Trigonal Ba2AgO2I from first principles

This crystal was modelled from Ba2AuO2I (R-3m; itself a constructed crystal) by replacing Au by Ag.

VASP relaxed the cell in r2SCAN, with PBE PAW potentials (O, Ag, I, Ba_sv_GW), a 520 eV cutoff, Gaussian smearing of 0.02 eV. That geometry also served for G0W0@r2SCAN (VASP).

Computing times, on virtual CPUs of a shared AMD EPYC server
Method | k-points | One run
r2SCAN (VASP) | 6×6×6 | 4.6 min on 2 CPUs
mBJ (VASP) | 6×6×6 | 5 min on 1 CPU
DSH (VASP) | 4×4×4 | 4.5 min on 16 CPUs
HSE06 (VASP) | 4×4×4 | 3.4 min on 16 CPUs
G0W0@r2SCAN (VASP) | 4×4×4 | 12 min on 16 CPUs
One run is the wall time to compute the 6-atom cell from scratch, at fixed geometry with those k-points, plus any analysis of its bands, orbitals and charges, which differs between methods. One run of DSH (VASP) leaves out the run for its permittivity.

The G0W0@r2SCAN gap is rough, as its basis and k-mesh aren't fully converged. Spin-orbit coupling is left out of the properties listed below, though the crystal holds I. The formation energy's elemental references include the I2 molecule. For the thermal conductivity, force constants were fitted to randomly displaced supercells, with k-meshes of their own, for the phonons' Boltzmann equation with three-phonon, four-phonon and isotope scattering. The crystal is perfect, ordered and at its 0 K volume, and conduction and scattering by electrons are left out. With r2SCAN or PBEsol, half of about 90 measured crystals came within a fifth and nine in ten within a factor of 2, not counting the softest and most anharmonic, for which no value is given. Where no program gave Born charges under r2SCAN, PBEsol's were used, which in eleven tests changed a value by up to 4%. A learned potential lacks long-range dipole forces, and is typically 10 to 25% from DFT.

The crystal is trigonal (R-3m). Its primitive cell in POSCAR format:
Ba2AgO2I
1.0
4.3197 0 0
-2.1598 -3.741 0
0 2.494 -10.6915
O I Ba Ag
2 1 2 1
Direct
0.9369 0.8738 0.8107
0.0631 0.1262 0.1893
0.5 0 0.5
0.7506 0.5011 0.2517
0.2494 0.4989 0.7483
0 0 0

Property | r2SCAN | G0W0@r2SCAN
Band gap (eV) | 2.93 | 3.77
Formation energy (eV/atom) | −2.117 | n/a
Volume per atom (Å³) | 28.80 | n/a
Mean lattice thermal conductivity at 300 K (W/(m K)) | 3.69 | n/a

In r2SCAN the gap is nearly direct; the valence edge is mainly O p and Ag d; the conduction edge is mainly Ag p and Ba d. The machine-learned potential PET-OMAD-S disagrees on the mean lattice thermal conductivity at 300 K, giving 2.55 W/(m K). The hybrid DSH in the program VASP disagrees on the band gap, giving 4.93 eV.

At 0 K, r2SCAN finds no imaginary vibration at the zone centre.